Relaxed point defects in Hf2InN (P63/mmc)

Each is one defect in a periodic cell, named by the atoms that it adds and removes. Nearby atoms may have rearranged, and its site needn't be the most stable one. Unless it was free, the lattice is the bulk crystal's, which may come from another functional.

O in place of one N atom (Hf36In18N17O), relaxed in r2SCAN:
72
Lattice="-9.6967 0 0 4.8483 -8.3976 0 0 0 14.7992" pbc="T T T"
O -4.845 -8.396 0.001
N -1.617 -8.396 0.001
N 1.624 -8.395 0.001
N -6.459 -5.6 0.001
N -3.231 -5.6 0.001
N -8.079 -2.794 0.001
N -4.845 -2.797 0.007
N -1.611 -2.793 0.001
Hf 0.003 -7.462 1.252
Hf -3.201 -7.447 1.274
Hf 3.208 -7.447 1.275
Hf -4.845 -4.668 1.253
Hf -1.612 -4.664 1.252
Hf 1.619 -4.664 1.252
Hf -6.465 -1.862 1.253
Hf -3.225 -1.862 1.253
Hf 0.003 -1.896 1.275
In -4.845 -6.529 3.706
In -1.613 -6.53 3.704
In 1.619 -6.53 3.704
In -6.461 -3.73 3.699
In -3.229 -3.73 3.699
In 0.003 -3.73 3.704
In -8.077 -0.932 3.705
In -4.845 -0.931 3.699
In -1.613 -0.931 3.706
Hf 0.003 -7.462 6.15
Hf -1.612 -4.664 6.15
Hf 1.619 -4.664 6.15
Hf -3.229 -7.463 6.152
Hf 3.236 -7.463 6.152
Hf -4.845 -4.662 6.151
Hf -6.46 -1.865 6.151
Hf -3.23 -1.865 6.151
Hf 0.004 -1.864 6.152
N -4.845 -8.396 7.401
N -1.612 -8.396 7.401
N 1.619 -8.396 7.401
N -6.461 -5.596 7.401
N -3.228 -5.596 7.401
N 0.004 -5.596 7.399
N -8.077 -2.798 7.401
N -4.845 -2.797 7.402
N -1.613 -2.798 7.401
Hf -4.845 -6.53 8.649
Hf -8.077 -0.931 8.65
Hf -1.613 -0.931 8.649
Hf -1.611 -6.529 8.651
Hf 1.619 -6.529 8.651
Hf -6.461 -3.73 8.652
Hf -3.229 -3.73 8.652
Hf 0.003 -3.732 8.651
Hf -4.845 -0.932 8.652
In -3.228 -7.462 11.096
In 0.003 -7.463 11.102
In 3.235 -7.462 11.096
In -4.845 -4.664 11.098
In -1.613 -4.663 11.102
In 1.619 -4.663 11.102
In -6.461 -1.864 11.098
In -3.229 -1.864 11.098
In 0.004 -1.865 11.096
Hf -4.845 -6.498 13.527
Hf -1.617 -6.532 13.549
Hf 1.624 -6.532 13.549
Hf -6.46 -3.73 13.55
Hf -3.229 -3.73 13.55
Hf 0.003 -3.725 13.549
Hf -8.05 -0.947 13.527
Hf -4.845 -0.932 13.55
Hf -1.64 -0.947 13.527
N 0.003 -5.596 14.795
